Relaxed structures from a DFT study of the reaction NH3* + O* → NH2* + OH* on Ru(10-15) precovered with 8.9 O per nm²

They can include metastable forms and reference structures, such as a clean host or a free molecule. Learned potentials proposed many of the starting structures, and made any amorphous part.

A slab (O12Ru80), relaxed in rev-vdW-DF2 with the first 40 atoms held:
92
Lattice="12.5651 0 0 -1.1695 10.7792 0 0 0 22.5" pbc="T T F"
Ru 6.883 0.747 6
Ru 6.591 3.442 6
Ru 6.299 6.136 6
Ru 6.006 8.831 6
Ru 0.308 0.034 6.134
Ru 0.016 2.728 6.134
Ru -0.276 5.423 6.134
Ru -0.569 8.118 6.134
Ru 4.544 1.856 6.804
Ru 4.252 4.551 6.804
Ru 3.96 7.246 6.804
Ru 3.667 9.941 6.804
Ru 10.535 1.143 6.937
Ru 10.242 3.838 6.937
Ru 9.95 6.533 6.937
Ru 9.657 9.227 6.937
Ru 2.498 0.271 7.607
Ru 2.205 2.966 7.607
Ru 1.913 5.661 7.607
Ru 1.621 8.355 7.607
Ru 8.196 2.252 7.741
Ru 7.903 4.947 7.741
Ru 7.611 7.642 7.741
Ru 7.318 10.337 7.741
Ru 0.159 1.381 8.411
Ru -0.134 4.075 8.411
Ru -0.426 6.77 8.411
Ru -0.718 9.465 8.411
Ru 6.149 0.667 8.544
Ru 5.857 3.362 8.544
Ru 5.564 6.057 8.544
Ru 5.272 8.752 8.544
Ru 10.385 2.49 9.214
Ru 10.092 5.185 9.214
Ru 9.8 7.88 9.214
Ru 9.508 10.574 9.214
Ru 3.81 1.777 9.348
Ru 3.518 4.471 9.348
Ru 3.225 7.166 9.348
Ru 2.933 9.861 9.348
Ru 8.381 0.91 10.029
Ru 8.048 3.613 9.992
Ru 7.77 6.299 10.002
Ru 7.462 8.982 9.987
Ru 1.774 0.174 10.139
Ru 1.467 2.893 10.108
Ru 0.872 8.272 10.121
Ru 1.197 5.562 10.184
Ru 5.979 2.015 10.8
Ru 5.681 4.699 10.809
Ru 5.377 7.408 10.826
Ru 5.097 10.1 10.815
Ru 11.972 1.274 10.911
Ru 11.685 4.017 10.9
Ru 11.412 6.691 10.934
Ru 11.108 9.381 10.926
Ru 3.967 0.42 11.6
Ru 3.692 3.13 11.637
Ru 3.369 5.809 11.62
Ru 3.107 8.523 11.63
Ru 9.606 2.398 11.747
Ru 9.386 5.081 11.819
Ru 9.103 7.8 11.821
Ru 8.78 10.548 11.752
Ru 1.582 1.508 12.333
Ru 1.077 6.89 12.426
Ru 7.562 0.862 12.456
Ru 7.252 3.467 12.454
Ru 1.302 4.228 12.452
Ru 6.936 6.193 12.487
Ru 6.653 8.929 12.502
Ru 0.713 9.716 12.451
Ru 12.168 0.062 13.144
Ru 11.768 2.514 13.13
Ru 11.547 5.344 13.221
O 8.721 6.381 13.245
Ru 11.337 8.019 13.184
O 8.486 9.19 13.201
O 2.563 2.922 13.285
O 2.015 8.446 13.279
Ru 5.375 1.917 13.355
O 10.148 3.923 13.427
Ru 5.084 4.663 13.368
Ru 4.816 7.32 13.379
Ru 4.512 10.055 13.367
O 0.178 3.953 14.128
O 0.001 6.734 14.121
O -0.428 9.598 14.139
O 5.482 0.596 14.735
O 5.149 3.282 14.684
O 4.92 5.985 14.744
O 4.631 8.683 14.703
